Relaxed point defects in HfN2Zn (P3m1)

Each is one defect in a periodic cell, named by the atoms that it adds and removes. Nearby atoms may have rearranged, and its site needn't be the most stable one. Unless it was free, the lattice is the bulk crystal's, which may come from another functional.

One interstitial N atom (Hf18N37Zn18, charge -2, atomic moments summing to 0.8 μB), loosely relaxed in r2SCAN:
73
Lattice="9.7379 0 0 4.869 8.4333 0 0 0 10.5617" pbc="T T T"
Hf 0.003 0.003 0.244
N 9.83 2.11 1.059
N 6.718 7.422 1.062
N 12.806 7.376 1.084
N 3.278 1.888 1.198
N 6.516 1.889 1.214
N 4.897 4.693 1.208
N 8.15 4.696 1.185
N 11.378 4.704 1.178
N 9.767 7.497 1.186
Zn 4.861 0.898 2.234
Zn 1.709 1.03 2.236
Zn 3.213 3.77 2.226
Zn 6.546 3.78 2.238
Zn 9.772 3.778 2.235
Zn 11.342 6.542 2.242
Zn 8.16 6.566 2.233
Zn 7.936 0.995 2.312
Zn 4.889 6.407 2.285
N 14.508 8.415 2.456
N 4.854 0.93 4.18
N 1.725 0.997 4.172
N 7.942 1.012 4.249
N 3.227 3.743 4.176
N 6.486 3.745 4.185
N 9.723 3.735 4.179
N 4.85 6.386 4.222
N 8.093 6.555 4.176
N 11.355 6.558 4.186
Hf 14.567 8.416 4.677
Hf 4.842 2.798 5.106
Hf 9.709 5.607 5.096
Hf 8.076 2.797 5.224
Hf 11.339 2.798 5.194
Hf 6.462 5.595 5.214
Hf 12.958 5.601 5.21
Hf 8.094 8.42 5.193
Hf 11.324 8.423 5.226
N 9.736 1.873 6.449
N 6.482 7.503 6.438
N 3.245 1.878 6.495
N 6.47 1.886 6.527
N 4.867 4.672 6.519
N 8.118 4.693 6.49
N 11.353 4.679 6.483
N 9.723 7.5 6.489
N 12.978 7.494 6.452
Zn 1.504 0.868 7.518
Zn 8.219 0.869 7.535
Zn 4.852 0.993 7.532
Zn 3.281 3.722 7.523
Zn 6.438 3.724 7.545
Zn 9.73 3.778 7.479
Zn 8.133 6.546 7.479
Zn 11.324 6.54 7.487
Zn 4.861 6.687 7.53
N 3.305 3.751 9.441
N 9.759 3.793 9.383
N 8.17 6.547 9.383
N 11.361 6.552 9.391
N 1.61 0.918 9.457
N 8.176 0.921 9.491
N 4.901 0.966 9.45
N 6.514 3.746 9.462
N 4.891 6.611 9.483
Hf 1.617 2.796 10.33
Hf 4.892 2.814 10.449
Hf 8.176 2.806 10.388
Hf 3.262 5.645 10.37
Hf 9.759 5.625 10.43
Hf 6.523 5.667 10.373
Hf 8.1 8.411 10.356
Hf 11.393 8.415 10.371

One interstitial Hf atom (Hf19N36Zn18, charge +4), loosely relaxed in r2SCAN:
73
Lattice="9.7379 0 0 4.869 8.4333 0 0 0 10.5617" pbc="T T T"
N 6.493 1.83 1.129
N 11.343 4.636 1.142
N 9.72 7.48 1.13
N 12.998 7.479 1.14
N 3.211 1.789 1.203
N 9.775 1.778 1.201
N 4.9 4.644 1.17
N 8.077 4.645 1.157
N 6.487 7.53 1.208
Hf 1.626 0.897 2.201
Zn 4.941 0.856 2.191
Zn 8.045 0.861 2.195
Zn 3.676 3.495 2.234
Zn 9.355 3.53 2.206
Zn 6.496 3.687 2.196
Zn 4.798 6.495 2.233
Zn 8.172 6.49 2.223
Zn 11.352 6.893 2.186
Zn 11.384 4.597 3.114
N 4.857 0.875 4.124
N 8.132 0.872 4.129
N 3.201 3.698 4.114
N 6.49 3.685 4.126
N 9.794 3.701 4.107
N 11.365 6.445 4.094
N 1.626 0.883 4.212
N 4.864 6.508 4.16
N 8.128 6.513 4.151
Hf 4.877 2.736 5.108
Hf 8.097 2.742 5.096
Hf 6.494 5.561 5.083
Hf 11.353 8.371 5.083
Hf 3.293 5.588 5.24
Hf 9.684 5.586 5.226
Hf 4.847 8.353 5.177
Hf 8.133 8.354 5.172
Hf 1.618 2.715 5.32
N 6.499 1.818 6.398
N 4.876 4.629 6.441
N 8.126 4.628 6.444
N 9.75 7.438 6.448
N 12.984 7.438 6.446
N 3.261 1.829 6.466
N 9.734 1.828 6.464
N 11.366 4.626 6.472
N 6.502 7.428 6.466
Zn 6.499 3.707 7.45
Zn 1.628 0.833 7.499
Zn 4.892 0.893 7.454
Zn 8.102 0.897 7.452
Zn 3.292 3.7 7.513
Zn 9.696 3.696 7.509
Zn 4.921 6.485 7.514
Zn 8.074 6.486 7.511
Zn 11.363 6.51 7.511
N 1.616 0.896 9.412
N 4.866 0.903 9.379
N 8.106 0.897 9.376
N 3.251 3.704 9.433
N 6.485 3.708 9.382
N 9.713 3.703 9.429
N 4.865 6.486 9.436
N 8.099 6.489 9.436
N 11.358 6.491 9.431
Hf 8.063 2.747 10.319
Hf 4.894 2.761 10.314
Hf 11.344 2.802 10.292
Hf 4.828 8.353 10.287
Hf 8.132 8.359 10.279
Hf 11.349 8.375 10.311
Hf 6.472 5.547 10.398
Hf 3.219 5.563 10.432
Hf 9.741 5.562 10.419

One interstitial Hf atom (Hf19N36Zn18, charge +3, atomic moments summing to 0.7 μB), loosely relaxed in r2SCAN:
73
Lattice="9.7379 0 0 4.869 8.4333 0 0 0 10.5617" pbc="T T T"
N 6.505 1.828 1.123
N 11.352 4.634 1.135
N 9.721 7.487 1.133
N 13.002 7.482 1.137
N 3.203 1.787 1.185
N 9.78 1.782 1.194
N 4.903 4.647 1.168
N 8.081 4.643 1.162
N 6.487 7.513 1.211
Hf 1.628 0.896 2.203
Zn 4.944 0.888 2.188
Zn 8.054 0.88 2.192
Zn 9.315 3.499 2.232
Zn 6.493 3.681 2.199
Zn 4.804 6.506 2.23
Zn 8.167 6.504 2.222
Zn 11.356 6.916 2.188
Zn 3.716 3.472 2.256
Zn 11.378 4.601 3.094
N 4.857 0.872 4.121
N 8.129 0.875 4.126
N 3.188 3.706 4.112
N 6.495 3.694 4.132
N 9.801 3.71 4.109
N 11.365 6.448 4.087
N 1.619 0.886 4.205
N 4.861 6.51 4.158
N 8.126 6.511 4.151
Hf 4.872 2.733 5.09
Hf 8.101 2.734 5.088
Hf 6.486 5.559 5.089
Hf 11.354 8.367 5.09
Hf 3.29 5.588 5.235
Hf 9.687 5.586 5.228
Hf 4.847 8.352 5.172
Hf 8.13 8.352 5.167
Hf 1.621 2.718 5.317
N 6.497 1.817 6.402
N 4.872 4.63 6.445
N 8.123 4.632 6.441
N 3.263 1.831 6.462
N 9.73 1.83 6.461
N 11.366 4.629 6.482
N 6.496 7.426 6.468
N 9.748 7.437 6.454
N 12.982 7.433 6.452
Zn 1.624 0.834 7.49
Zn 4.888 0.898 7.453
Zn 8.1 0.9 7.45
Zn 3.294 3.704 7.515
Zn 6.495 3.705 7.453
Zn 9.696 3.703 7.511
Zn 4.913 6.49 7.516
Zn 8.075 6.492 7.512
Zn 11.361 6.514 7.514
N 1.615 0.885 9.399
N 4.867 0.897 9.378
N 8.109 0.895 9.373
N 3.253 3.706 9.43
N 6.483 3.702 9.384
N 9.721 3.705 9.427
N 4.867 6.486 9.436
N 8.105 6.484 9.434
N 11.359 6.49 9.434
Hf 8.077 2.747 10.321
Hf 1.613 2.779 10.313
Hf 4.879 2.751 10.332
Hf 4.831 8.353 10.288
Hf 8.127 8.356 10.279
Hf 11.348 8.377 10.309
Hf 6.477 5.549 10.401
Hf 3.218 5.55 10.433
Hf 9.742 5.552 10.425

N in place of one Zn atom (Hf18N37Zn17, charge +1), loosely relaxed in r2SCAN:
72
Lattice="9.7379 0 0 4.869 8.4333 0 0 0 10.5617" pbc="T T T"
N 3.338 1.928 1.138
N 9.663 1.924 1.143
N 6.497 7.406 1.138
N 6.499 1.877 1.198
N 4.873 4.692 1.196
N 8.124 4.692 1.193
N 11.368 4.69 1.22
N 9.744 7.503 1.221
N 12.991 7.503 1.226
Zn 4.858 0.969 2.212
Zn 8.13 0.965 2.218
Zn 3.263 3.726 2.213
Zn 6.49 3.748 2.185
Zn 9.732 3.726 2.216
Zn 4.898 6.564 2.216
Zn 8.092 6.567 2.214
Zn 11.361 6.563 2.203
N 1.635 0.934 2.73
N 1.599 0.938 3.87
N 6.488 3.748 4.148
N 4.823 0.924 4.169
N 8.149 0.919 4.174
N 3.205 3.72 4.171
N 9.774 3.723 4.174
N 4.87 6.603 4.171
N 8.104 6.605 4.169
N 11.357 6.557 4.156
Hf 6.476 0.004 5.056
Hf 4.853 2.802 5.106
Hf 8.104 2.801 5.104
Hf 3.249 5.609 5.055
Hf 6.478 5.616 5.101
Hf 9.705 5.611 5.051
Hf 11.352 2.948 5.347
Hf 8.24 8.35 5.339
Hf 14.464 8.35 5.341
N 6.494 1.869 6.442
N 4.863 4.698 6.442
N 8.123 4.697 6.445
N 3.227 1.862 6.453
N 9.766 1.86 6.46
N 11.363 4.693 6.454
N 6.493 7.539 6.456
N 9.743 7.503 6.466
N 12.973 7.496 6.472
Zn 6.49 3.751 7.489
Zn 11.357 6.563 7.543
Zn 1.617 0.939 7.597
Zn 4.925 0.992 7.558
Zn 8.05 0.996 7.562
Zn 3.315 3.781 7.553
Zn 9.655 3.773 7.557
Zn 4.886 6.483 7.56
Zn 8.085 6.485 7.561
N 6.492 3.748 9.402
N 3.229 3.757 9.449
N 1.625 0.936 9.504
N 4.87 0.917 9.453
N 8.118 0.919 9.456
N 9.756 3.755 9.453
N 4.858 6.57 9.455
N 8.129 6.572 9.457
N 11.363 6.557 9.455
Hf 6.486 0.001 10.429
Hf 4.858 2.802 10.383
Hf 8.114 2.806 10.397
Hf 3.249 5.61 10.431
Hf 6.488 5.617 10.401
Hf 9.724 5.611 10.427
Hf 0.01 0.004 10.518
Hf 3.218 0.008 10.518
Hf 1.615 2.777 10.518

N in place of one Zn atom (Hf18N37Zn17, charge +3), loosely relaxed in r2SCAN:
72
Lattice="9.7379 0 0 4.869 8.4333 0 0 0 10.5617" pbc="T T T"
N 3.359 1.917 1.113
N 6.521 7.39 1.112
N 6.574 1.873 1.177
N 8.163 4.632 1.17
N 4.905 4.676 1.181
N 11.393 4.662 1.205
N 9.771 7.491 1.189
N 13.028 7.492 1.209
N 10.155 1.646 1.732
Zn 4.788 0.93 2.22
Zn 3.303 3.695 2.229
Zn 6.505 3.741 2.21
Zn 4.942 6.547 2.231
Zn 8.089 6.649 2.227
Zn 11.354 6.567 2.219
Zn 7.782 0.738 2.314
Zn 9.747 4.139 2.317
N 0.981 1.315 2.71
N 1.464 1.027 3.744
N 6.487 3.749 4.147
N 4.834 0.931 4.157
N 8.124 0.921 4.179
N 3.207 3.723 4.162
N 9.757 3.74 4.183
N 4.863 6.602 4.166
N 8.107 6.59 4.162
N 11.346 6.566 4.159
Hf 12.973 5.609 5.044
Hf 6.463 0.008 5.11
Hf 4.85 2.806 5.101
Hf 8.089 2.806 5.114
Hf 6.471 5.617 5.098
Hf 9.704 5.618 5.11
Hf 11.349 2.952 5.334
Hf 8.219 8.366 5.275
Hf 14.463 8.358 5.325
N 3.212 1.863 6.437
N 4.862 4.697 6.449
N 9.715 7.516 6.448
N 6.485 7.551 6.436
N 6.492 1.867 6.462
N 9.757 1.867 6.454
N 8.123 4.695 6.463
N 11.36 4.692 6.472
N 12.974 7.499 6.483
Zn 4.897 0.983 7.53
Zn 3.31 3.792 7.513
Zn 6.481 3.755 7.457
Zn 4.87 6.487 7.515
Zn 8.078 6.515 7.53
Zn 11.375 6.549 7.521
Zn 1.614 0.944 7.573
Zn 8.076 1.011 7.573
Zn 9.648 3.74 7.577
N 4.895 0.914 9.434
N 6.537 3.725 9.381
N 3.277 3.751 9.425
N 4.879 6.525 9.426
N 11.403 6.53 9.438
N 8.15 6.554 9.434
N 1.619 0.939 9.506
N 8.192 0.922 9.497
N 9.791 3.681 9.503
Hf 8.028 2.849 10.334
Hf 1.768 2.82 10.405
Hf 4.882 2.776 10.414
Hf 6.523 5.624 10.427
Hf 9.747 5.604 10.368
Hf 4.921 8.292 10.406
Hf 11.371 8.408 10.368
Hf 3.266 5.603 10.483
Hf 8.107 8.426 10.485

N in place of one Zn atom (Hf18N37Zn17, charge -1), loosely relaxed in r2SCAN:
72
Lattice="9.7379 0 0 4.869 8.4333 0 0 0 10.5617" pbc="T T T"
N 3.366 1.926 1.092
N 9.634 1.925 1.099
N 6.498 7.416 1.124
N 6.501 1.872 1.188
N 4.879 4.698 1.181
N 8.118 4.698 1.18
N 11.367 4.676 1.225
N 9.743 7.497 1.219
N 12.993 7.498 1.223
Zn 4.844 0.978 2.211
Zn 8.147 0.973 2.22
Zn 3.282 3.702 2.204
Zn 6.491 3.743 2.184
Zn 9.708 3.707 2.207
Zn 4.918 6.593 2.237
Zn 8.072 6.591 2.235
Zn 11.363 6.554 2.215
N 1.634 1.691 3.179
N 1.599 0.802 4.056
N 4.824 0.913 4.166
N 8.148 0.913 4.172
N 3.295 3.744 4.158
N 6.491 3.728 4.151
N 9.686 3.74 4.16
N 4.857 6.544 4.183
N 8.119 6.547 4.182
N 11.355 6.545 4.161
Hf 1.604 2.775 5.061
Hf 4.856 2.785 5.141
Hf 8.104 2.782 5.145
Hf 3.227 5.568 5.12
Hf 6.476 5.587 5.099
Hf 9.726 5.565 5.116
Hf 11.349 8.417 5.076
Hf 8.165 8.349 5.266
Hf 14.536 8.355 5.264
N 11.365 4.686 6.443
N 3.249 1.873 6.461
N 6.496 1.859 6.454
N 9.734 1.872 6.477
N 4.874 4.688 6.466
N 8.118 4.686 6.463
N 6.491 7.514 6.47
N 9.731 7.509 6.452
N 12.986 7.504 6.458
Zn 4.9 0.953 7.527
Zn 8.084 0.954 7.533
Zn 3.214 3.74 7.516
Zn 9.762 3.734 7.52
Zn 6.491 3.754 7.488
Zn 4.877 6.505 7.541
Zn 8.093 6.502 7.539
Zn 11.359 6.541 7.524
Zn 1.616 0.992 7.556
N 4.877 0.908 9.436
N 8.111 0.909 9.443
N 3.224 3.76 9.438
N 6.496 3.752 9.399
N 9.762 3.757 9.442
N 8.134 6.568 9.448
N 1.626 0.937 9.487
N 4.851 6.567 9.451
N 11.361 6.555 9.45
Hf 4.849 2.795 10.35
Hf 8.12 2.797 10.365
Hf 3.246 5.606 10.426
Hf 6.485 5.623 10.402
Hf 9.718 5.607 10.422
Hf 11.352 8.431 10.426
Hf 0.022 0.01 10.527
Hf 3.207 0.009 10.528
Hf 1.615 2.768 10.534

N in place of one Zn atom (Hf18N37Zn17, charge -3), loosely relaxed in r2SCAN:
72
Lattice="9.7379 0 0 4.869 8.4333 0 0 0 10.5617" pbc="T T T"
N 9.639 1.945 1.01
N 3.329 1.928 1.115
N 6.498 7.415 1.114
N 6.5 1.891 1.162
N 4.875 4.697 1.174
N 8.116 4.693 1.159
N 11.364 4.686 1.213
N 9.747 7.506 1.231
N 12.998 7.515 1.219
Zn 8.221 0.998 2.232
Zn 3.262 3.699 2.202
Zn 6.506 3.746 2.189
Zn 9.741 3.653 2.22
Zn 4.925 6.592 2.21
Zn 11.367 6.567 2.246
Zn 4.829 0.985 2.256
Zn 8.068 6.588 2.253
N 0.793 1.374 3.584
N 1.902 0.76 4.126
N 7.977 0.948 4.147
N 3.259 3.73 4.139
N 6.486 3.746 4.147
N 9.664 3.84 4.143
N 4.884 6.543 4.143
N 4.906 0.93 4.189
N 8.133 6.52 4.19
N 11.373 6.543 4.18
Hf 0.058 0.038 5.019
Hf 1.593 2.703 4.991
Hf 4.86 2.771 5.138
Hf 8.111 2.783 5.082
Hf 3.247 5.591 5.135
Hf 6.49 5.607 5.135
Hf 9.735 5.59 5.152
Hf 8.136 8.4 5.227
Hf 11.376 8.406 5.169
N 9.788 1.856 6.444
N 13.005 7.494 6.449
N 3.29 1.882 6.505
N 6.516 1.884 6.486
N 4.876 4.692 6.456
N 8.13 4.677 6.487
N 11.387 4.676 6.457
N 6.506 7.463 6.515
N 9.772 7.491 6.536
Zn 1.642 0.927 7.524
Zn 4.908 0.932 7.537
Zn 8.158 0.91 7.48
Zn 3.223 3.732 7.497
Zn 6.501 3.75 7.472
Zn 9.79 3.731 7.475
Zn 8.127 6.531 7.536
Zn 4.872 6.589 7.499
Zn 11.367 6.55 7.528
N 8.105 0.908 9.41
N 3.228 3.769 9.432
N 6.473 3.764 9.39
N 9.762 3.778 9.409
N 4.847 6.575 9.434
N 1.636 0.933 9.465
N 4.873 0.915 9.458
N 8.137 6.579 9.459
N 11.362 6.565 9.466
Hf 8.116 2.801 10.326
Hf 6.488 0.01 10.443
Hf 4.85 2.8 10.368
Hf 3.251 5.613 10.412
Hf 6.485 5.637 10.378
Hf 9.719 5.609 10.432
Hf 0.022 0.022 10.505
Hf 1.61 2.764 10.5
Hf 3.203 0.02 10.551

N in place of one Zn atom (Hf18N37Zn17, charge +2, atomic moments summing to 0.8 μB), loosely relaxed in r2SCAN:
72
Lattice="9.7379 0 0 4.869 8.4333 0 0 0 10.5617" pbc="T T T"
N 3.388 1.908 1.11
N 6.55 7.358 1.093
N 6.589 1.862 1.185
N 8.187 4.615 1.175
N 4.919 4.668 1.175
N 11.416 4.668 1.208
N 9.783 7.482 1.193
N 13.041 7.486 1.213
N 10.151 1.721 1.786
Zn 4.815 0.926 2.217
Zn 3.313 3.687 2.232
Zn 6.521 3.74 2.21
Zn 11.357 6.542 2.231
Zn 4.964 6.55 2.23
Zn 8.111 6.581 2.213
Zn 7.867 0.761 2.306
Zn 9.791 3.891 2.276
N 1.016 1.058 2.665
N 1.429 1.13 3.842
N 8.095 0.947 4.192
N 4.819 0.957 4.153
N 3.204 3.754 4.163
N 6.468 3.767 4.151
N 9.72 3.776 4.192
N 4.846 6.608 4.165
N 8.085 6.602 4.152
N 11.334 6.588 4.165
Hf 6.439 0.027 5.121
Hf 4.83 2.824 5.112
Hf 8.072 2.829 5.126
Hf 6.458 5.635 5.104
Hf 9.69 5.642 5.113
Hf 12.951 5.632 5.07
Hf 8.155 8.404 5.213
Hf 11.318 2.932 5.27
Hf 14.48 8.393 5.279
N 3.196 1.884 6.433
N 9.682 7.543 6.434
N 6.47 7.563 6.438
N 6.475 1.885 6.466
N 9.74 1.887 6.466
N 4.846 4.714 6.455
N 8.107 4.717 6.468
N 11.342 4.713 6.469
N 12.969 7.529 6.473
Zn 4.861 0.977 7.521
Zn 3.262 3.797 7.513
Zn 6.466 3.77 7.455
Zn 4.855 6.528 7.514
Zn 8.083 6.559 7.523
Zn 11.356 6.561 7.518
Zn 1.603 0.964 7.569
Zn 8.081 1.004 7.566
Zn 9.668 3.757 7.572
N 4.912 0.9 9.431
N 3.277 3.732 9.436
N 6.556 3.71 9.376
N 4.891 6.531 9.43
N 8.174 6.537 9.434
N 11.413 6.525 9.442
N 1.639 0.929 9.506
N 8.206 0.914 9.498
N 9.804 3.668 9.507
Hf 8.045 2.837 10.348
Hf 1.761 2.793 10.449
Hf 4.894 2.766 10.4
Hf 6.525 5.616 10.397
Hf 9.763 5.58 10.391
Hf 4.934 8.31 10.43
Hf 11.387 8.404 10.375
Hf 3.278 5.595 10.476
Hf 8.125 8.406 10.483

N in place of one Zn atom (Hf18N37Zn17, charge -2, atomic moments summing to 0.7 μB), loosely relaxed in r2SCAN:
72
Lattice="9.7379 0 0 4.869 8.4333 0 0 0 10.5617" pbc="T T T"
N 3.329 1.923 1.114
N 9.639 1.94 1.066
N 6.498 7.413 1.118
N 6.493 1.885 1.169
N 4.873 4.695 1.178
N 8.117 4.695 1.165
N 11.361 4.689 1.211
N 9.746 7.503 1.228
N 12.991 7.509 1.213
Zn 4.825 0.976 2.249
Zn 8.158 0.992 2.218
Zn 3.263 3.705 2.19
Zn 6.499 3.747 2.187
Zn 9.717 3.696 2.213
Zn 4.916 6.578 2.196
Zn 8.073 6.587 2.248
Zn 11.365 6.566 2.237
N 0.852 1.358 3.567
N 1.89 0.774 4.144
N 8.007 0.947 4.15
N 3.263 3.734 4.133
N 6.486 3.749 4.146
N 4.885 6.544 4.136
N 4.892 0.923 4.19
N 9.678 3.823 4.15
N 8.134 6.543 4.191
N 11.38 6.544 4.177
Hf 1.623 2.776 5.008
Hf 4.891 8.42 5.025
Hf 4.866 2.775 5.132
Hf 8.097 2.791 5.097
Hf 3.256 5.593 5.133
Hf 6.494 5.605 5.132
Hf 9.738 5.598 5.134
Hf 11.375 8.409 5.15
Hf 8.173 8.382 5.272
N 9.788 1.857 6.406
N 11.387 4.663 6.438
N 13.017 7.499 6.432
N 3.279 1.882 6.495
N 6.514 1.883 6.476
N 4.877 4.695 6.456
N 8.13 4.681 6.474
N 6.504 7.482 6.504
N 9.771 7.492 6.527
Zn 1.624 0.942 7.531
Zn 4.916 0.949 7.542
Zn 8.16 0.918 7.487
Zn 3.233 3.731 7.508
Zn 9.78 3.725 7.483
Zn 6.496 3.752 7.478
Zn 8.119 6.516 7.541
Zn 11.368 6.55 7.522
Zn 4.882 6.586 7.512
N 8.112 0.909 9.415
N 3.225 3.759 9.438
N 6.484 3.758 9.393
N 9.758 3.767 9.414
N 4.85 6.576 9.441
N 1.63 0.936 9.47
N 4.87 0.915 9.456
N 8.135 6.573 9.454
N 11.364 6.561 9.453
Hf 8.114 2.799 10.341
Hf 6.485 0.005 10.435
Hf 4.857 2.799 10.372
Hf 3.249 5.609 10.412
Hf 6.488 5.631 10.383
Hf 9.721 5.61 10.427
Hf 0.024 0.018 10.518
Hf 3.204 0.01 10.544
Hf 1.609 2.763 10.515

N in place of one Hf atom (Hf17N37Zn18, charge +1), loosely relaxed in r2SCAN:
72
Lattice="9.7379 0 0 4.869 8.4333 0 0 0 10.5617" pbc="T T T"
N 3.231 1.861 1.149
N 6.526 1.86 1.155
N 4.876 4.719 1.153
N 8.12 4.687 1.177
N 11.379 4.681 1.179
N 9.745 7.506 1.172
N 9.743 2.037 1.297
N 6.632 7.418 1.296
N 12.858 7.421 1.297
Zn 1.48 0.854 2.186
Zn 8.256 0.855 2.188
Zn 4.875 0.982 2.244
Zn 3.291 3.724 2.244
Zn 6.47 3.731 2.24
Zn 4.869 6.722 2.185
Zn 9.741 3.803 2.302
Zn 8.16 6.536 2.3
Zn 11.33 6.545 2.301
N 1.626 0.934 4.155
N 8.116 0.937 4.158
N 4.872 0.952 4.182
N 3.262 3.737 4.183
N 6.48 3.737 4.181
N 9.741 3.757 4.217
N 11.352 6.549 4.215
N 4.873 6.555 4.155
N 8.127 6.551 4.214
Hf 1.617 2.794 5.138
Hf 8.105 2.796 5.14
Hf 3.241 5.611 5.139
Hf 6.48 5.611 5.137
Hf 4.861 8.421 5.109
Hf 8.106 8.421 5.138
Hf 11.354 8.42 5.142
Hf 4.86 2.799 5.2
Hf 9.725 5.61 5.209
N 3.238 1.87 6.524
N 6.519 1.872 6.522
N 9.747 1.871 6.499
N 4.881 4.715 6.522
N 8.123 4.691 6.5
N 11.374 4.69 6.493
N 6.496 7.507 6.499
N 9.747 7.508 6.495
N 12.999 7.508 6.499
Zn 1.622 0.937 7.483
Zn 4.874 0.895 7.545
Zn 8.123 0.937 7.487
Zn 9.744 3.739 7.527
Zn 3.209 3.777 7.545
Zn 6.542 3.779 7.549
Zn 4.873 6.566 7.482
Zn 8.11 6.57 7.529
Zn 11.374 6.567 7.53
N 1.196 0.689 9.484
N 8.549 0.695 9.484
N 4.875 0.893 9.478
N 9.747 3.723 9.459
N 3.219 3.769 9.478
N 6.537 3.773 9.483
N 8.11 6.57 9.463
N 11.377 6.568 9.463
N 4.877 7.053 9.474
N 4.875 8.431 9.505
Hf 4.875 2.806 10.34
Hf 9.737 5.608 10.365
Hf 8.184 2.808 10.541
Hf 11.302 2.819 10.542
Hf 6.532 5.676 10.544
Hf 12.933 5.662 10.549
Hf 8.092 8.373 10.546
Hf 11.379 8.368 10.543

N in place of one Hf atom (Hf17N37Zn18, charge -1), loosely relaxed in r2SCAN:
72
Lattice="9.7379 0 0 4.869 8.4333 0 0 0 10.5617" pbc="T T T"
Hf 6.626 5.563 0.144
Hf 12.829 5.555 0.142
N 3.241 1.865 1.201
N 6.505 1.866 1.202
N 4.868 4.712 1.202
N 8.123 4.705 1.244
N 9.741 7.477 1.22
N 9.739 2.015 1.25
N 11.352 4.693 1.254
N 6.608 7.421 1.306
N 12.878 7.422 1.298
Zn 1.474 0.855 2.148
Zn 8.257 0.857 2.149
Zn 4.868 0.931 2.209
Zn 6.476 3.632 2.248
Zn 4.866 6.731 2.183
Zn 3.257 3.626 2.253
Zn 9.732 3.75 2.257
Zn 8.193 6.631 2.305
Zn 11.287 6.633 2.303
N 1.626 0.937 4.141
N 8.105 0.939 4.142
N 4.865 0.938 4.169
N 3.245 3.747 4.172
N 6.488 3.748 4.167
N 9.734 3.771 4.194
N 4.865 6.556 4.157
N 8.13 6.56 4.221
N 11.337 6.56 4.219
Hf 9.723 0.008 5.082
Hf 8.099 2.796 5.135
Hf 11.344 2.796 5.131
Hf 6.487 5.605 5.102
Hf 12.959 5.606 5.107
Hf 3.234 0.002 5.154
Hf 6.471 0.001 5.155
Hf 4.855 2.789 5.17
Hf 9.723 5.605 5.208
N 9.742 1.879 6.446
N 3.258 1.894 6.455
N 6.488 1.896 6.457
N 4.876 4.698 6.492
N 8.111 4.692 6.497
N 11.375 4.689 6.492
N 6.496 7.502 6.48
N 9.742 7.515 6.515
N 12.989 7.504 6.473
Zn 4.868 6.555 7.304
Zn 8.118 0.949 7.484
Zn 1.611 0.951 7.486
Zn 9.736 3.728 7.528
Zn 11.369 6.557 7.55
Zn 4.866 0.936 7.555
Zn 3.212 3.759 7.559
Zn 6.522 3.763 7.562
Zn 8.103 6.56 7.555
N 4.861 6.88 9.297
N 1.785 0.983 9.354
N 7.954 0.975 9.351
N 9.738 3.736 9.449
N 4.872 0.915 9.476
N 3.245 3.811 9.488
N 6.499 3.807 9.491
N 8.078 6.52 9.487
N 11.397 6.521 9.481
N 4.858 7.887 9.887
Hf 4.866 2.807 10.348
Hf 1.573 2.681 10.405
Hf 8.16 2.675 10.401
Hf 9.738 5.609 10.406
Hf 8.049 8.428 10.445
Hf 11.423 8.422 10.445

N in place of one Hf atom (Hf17N37Zn18, charge -3), loosely relaxed in r2SCAN:
72
Lattice="9.7379 0 0 4.869 8.4333 0 0 0 10.5617" pbc="T T T"
Hf 6.539 5.687 0.043
Hf 12.924 5.676 0.041
N 3.251 1.926 1.229
N 6.508 1.925 1.234
N 4.875 4.739 1.237
N 8.11 4.781 1.227
N 11.374 4.776 1.232
N 9.743 7.525 1.236
N 9.747 2.086 1.272
N 6.608 7.482 1.299
N 12.885 7.487 1.297
Zn 1.467 0.903 2.154
Zn 8.276 0.911 2.152
Zn 4.873 0.965 2.218
Zn 3.251 3.745 2.228
Zn 6.493 3.748 2.226
Zn 4.867 6.786 2.159
Zn 9.743 3.826 2.274
Zn 8.166 6.651 2.297
Zn 11.322 6.651 2.29
N 4.865 6.516 4.139
N 1.617 0.89 4.164
N 4.863 0.871 4.168
N 8.113 0.89 4.159
N 3.214 3.711 4.159
N 6.518 3.714 4.158
N 9.738 3.714 4.22
N 8.13 6.529 4.228
N 11.335 6.523 4.222
Hf 4.856 2.761 5.122
Hf 3.221 5.561 5.11
Hf 6.487 5.569 5.11
Hf 4.853 8.369 5.104
Hf 1.623 2.73 5.181
Hf 8.091 2.731 5.168
Hf 9.721 5.561 5.186
Hf 8.101 8.419 5.198
Hf 11.338 8.406 5.182
N 3.294 1.865 6.41
N 6.47 1.858 6.421
N 4.874 4.596 6.406
N 9.735 1.821 6.479
N 8.113 4.647 6.503
N 11.371 4.643 6.504
N 6.472 7.42 6.479
N 12.999 7.42 6.47
N 9.741 7.48 6.52
Zn 4.848 6.288 7.439
Zn 9.733 3.683 7.54
Zn 8.096 6.508 7.547
Zn 11.365 6.502 7.547
Zn 8.326 0.67 7.628
Zn 4.858 0.944 7.564
Zn 3.193 3.606 7.569
Zn 6.535 3.63 7.563
Zn 1.249 0.595 7.72
N 1.964 1.198 9.33
N 7.823 1.17 9.349
N 4.854 6.693 9.342
N 4.888 7.984 9.33
N 4.882 0.985 9.492
N 9.741 3.809 9.46
N 3.283 3.884 9.478
N 6.471 3.877 9.478
N 8.092 6.604 9.475
N 11.388 6.603 9.475
Hf 3.183 0.081 10.445
Hf 8.142 2.793 10.44
Hf 11.329 2.791 10.438
Hf 4.868 2.871 10.377
Hf 9.734 5.692 10.443
Hf 6.565 0.073 10.454
